Relaxed crystal structures

Sc3Hf2Ni2Cu3Sn5 (C2), relaxed in r2SCAN:
{"group": "C2", "cell": {"a": 13.734, "b": 6.146, "c": 9.724, "beta": 135.03}, "sites": [["Cu", "2a", 0, 0, 0], ["Ni", "4c", 0.3945, 0.0036, 0.5965], ["Cu", "4c", 0.7993, 0.0069, 0.2007], ["Sc", "2b", 0, 0.7485, 0.5], ["Sc", "4c", 0.0966, 0.2588, 0.8945], ["Hf", "4c", 0.2973, 0.2533, 0.6926], ["Sn", "2b", 0, 0.2596, 0.5], ["Sn", "4c", 0.0982, 0.7534, 0.8964], ["Sn", "4c", 0.2998, 0.7532, 0.7001]]}

Sc3Hf2Pt2Cu3Sn5 (C2), relaxed in r2SCAN:
{"group": "C2", "cell": {"a": 13.984, "b": 6.264, "c": 9.912, "beta": 135.03}, "sites": [["Cu", "2a", 0, 0, 0], ["Pt", "4c", 0.3953, 0.0044, 0.5973], ["Cu", "4c", 0.7986, 0.0072, 0.1991], ["Sc", "2b", 0, 0.7538, 0.5], ["Sc", "4c", 0.1001, 0.2559, 0.8986], ["Hf", "4c", 0.2996, 0.2541, 0.7009], ["Sn", "2b", 0, 0.2469, 0.5], ["Sn", "4c", 0.1029, 0.7601, 0.9032], ["Sn", "4c", 0.3032, 0.7537, 0.7112]]}

ScHf4Ir2Cu3Sn5 (C2), relaxed in r2SCAN:
{"group": "C2", "cell": {"a": 13.961, "b": 6.245, "c": 9.883, "beta": 135.07}, "sites": [["Cu", "2a", 0, 0, 0], ["Ir", "4c", 0.3995, -0.0081, 0.6043], ["Cu", "4c", 0.7977, 0.0016, 0.1951], ["Sc", "2b", 0, 0.7418, 0.5], ["Hf", "4c", 0.0985, 0.2507, 0.898], ["Hf", "4c", 0.2981, 0.2478, 0.6956], ["Sn", "2b", 0, 0.2426, 0.5], ["Sn", "4c", 0.1013, 0.7538, 0.9021], ["Sn", "4c", 0.2983, 0.7461, 0.7042]]}

ScHf4Ir2Cu3Sn2Ge3 (C2), relaxed in r2SCAN:
{"group": "C2", "cell": {"a": 13.619, "b": 6.115, "c": 9.641, "beta": 134.94}, "sites": [["Cu", "2a", 0, 0.012, 0], ["Ir", "4c", 0.3964, -0.0073, 0.5992], ["Cu", "4c", 0.8009, 0.0042, 0.204], ["Sc", "2b", 0, 0.7492, 0.5], ["Hf", "4c", 0.0971, 0.2541, 0.899], ["Hf", "4c", 0.2963, 0.2506, 0.6948], ["Ge", "2b", 0, 0.2523, 0.5], ["Sn", "4c", 0.1018, 0.7576, 0.9022], ["Ge", "4c", 0.2978, 0.7508, 0.7003]]}

ScZr4Ir2Cu3Sn5 (C2), relaxed in r2SCAN:
{"group": "C2", "cell": {"a": 14.021, "b": 6.272, "c": 9.922, "beta": 135.04}, "sites": [["Cu", "2a", 0, 0, 0], ["Ir", "4c", 0.4, -0.0077, 0.6042], ["Cu", "4c", 0.7988, 0.0004, 0.1967], ["Sc", "2b", 0, 0.7419, 0.5], ["Zr", "4c", 0.0985, 0.2505, 0.8985], ["Zr", "4c", 0.2985, 0.2483, 0.6968], ["Sn", "2b", 0, 0.2441, 0.5], ["Sn", "4c", 0.1012, 0.7525, 0.9009], ["Sn", "4c", 0.2974, 0.7466, 0.7023]]}

Hf5Ir2Cu3AlSn4 (C2), relaxed in r2SCAN:
{"group": "C2", "cell": {"a": 13.844, "b": 6.204, "c": 9.806, "beta": 134.84}, "sites": [["Cu", "2a", 0, 0, 0], ["Ir", "4c", 0.403, -0.0071, 0.5993], ["Cu", "4c", 0.8026, 0.0035, 0.203], ["Hf", "2b", 0, 0.7511, 0.5], ["Hf", "4c", 0.0982, 0.2498, 0.8927], ["Hf", "4c", 0.2943, 0.2485, 0.6934], ["Al", "2b", 0, 0.258, 0.5], ["Sn", "4c", 0.1016, 0.7531, 0.9039], ["Sn", "4c", 0.3011, 0.749, 0.7064]]}

Hf4TaIr2Cu3Al2Sn3 (C2), relaxed in r2SCAN:
{"group": "C2", "cell": {"a": 13.723, "b": 6.15, "c": 9.708, "beta": 135.05}, "sites": [["Cu", "2a", 0, 0.005, 0], ["Ir", "4c", 0.3993, 0.0031, 0.5963], ["Cu", "4c", 0.8006, -0.0128, 0.2046], ["Ta", "2b", 0, 0.7437, 0.5], ["Hf", "4c", 0.0937, 0.2483, 0.9028], ["Hf", "4c", 0.2996, 0.249, 0.696], ["Sn", "2b", 0, 0.2343, 0.5], ["Sn", "4c", 0.1067, 0.7513, 0.9079], ["Al", "4c", 0.2961, 0.7505, 0.6923]]}

Hf5Ir2Cu3AlSn4 (P1), relaxed in r2SCAN:
{"group": "P1", "cell": {"a": 7.596, "b": 7.585, "c": 6.205, "alpha": 66.03, "beta": 65.97, "gamma": 80.63}, "sites": [["Cu", "1a", 0, 0, 0], ["Cu", "1a", 0.3926, 0.1943, 0.214], ["Cu", "1a", 0.5885, 0.8062, 0.8014], ["Ir", "1a", 0.1987, 0.6103, 0.6019], ["Ir", "1a", 0.7946, 0.3985, 0.4055], ["Hf", "1a", 0.2941, 0.9016, 0.1534], ["Hf", "1a", 0.4938, 0.5071, 0.7491], ["Hf", "1a", 0.6879, 0.0995, 0.3618], ["Hf", "1a", 0.9008, 0.701, 0.9538], ["Hf", "1a", 0.0974, 0.2999, 0.5546], ["Al", "1a", 0.2928, 0.9001, 0.6536], ["Sn", "1a", 0.4955, 0.5026, 0.2453], ["Sn", "1a", 0.6939, 0.0975, 0.8634], ["Sn", "1a", 0.8924, 0.7067, 0.4543], ["Sn", "1a", 0.0977, 0.2966, 0.0544]]}

Hf5Ir2Cu3AlSn4 (Imm2), relaxed in r2SCAN:
{"group": "Imm2", "cell": {"a": 21.871, "b": 4.393, "c": 6.216}, "sites": [["Cu", "2a", 0, 0, 0], ["Cu", "4c", 0.2004, 0, 0.0101], ["Ir", "4c", 0.4012, 0, 0.0102], ["Hf", "2b", 0, 0.5, 0.2557], ["Hf", "4c", 0.3013, 0, 0.762], ["Hf", "4c", 0.0958, 0, 0.7564], ["Al", "2b", 0, 0.5, 0.7518], ["Sn", "4c", 0.2995, 0, 0.2635], ["Sn", "4c", 0.0994, 0, 0.2512]]}

Hf5Ir2Cu3AlSn4 (Cmc21), relaxed in r2SCAN:
{"group": "Cmc2_1", "cell": {"a": 21.856, "b": 7.575, "c": 6.764}, "sites": [["Hf", "4a", 0, 0.0033, 0.25], ["Hf", "8b", 0.1953, 0.0012, 0.2537], ["Hf", "8b", 0.4047, -0.0053, 0.2571], ["Cu", "4a", 0, 0.3467, 0.0843], ["Cu", "8b", 0.2004, 0.3333, 0.0981], ["Ir", "8b", 0.4022, 0.3225, 0.0971], ["Al", "4a", 0, 0.3298, 0.4967], ["Sn", "8b", 0.2025, 0.34, 0.4923], ["Sn", "8b", 0.4013, 0.3283, 0.4957]]}
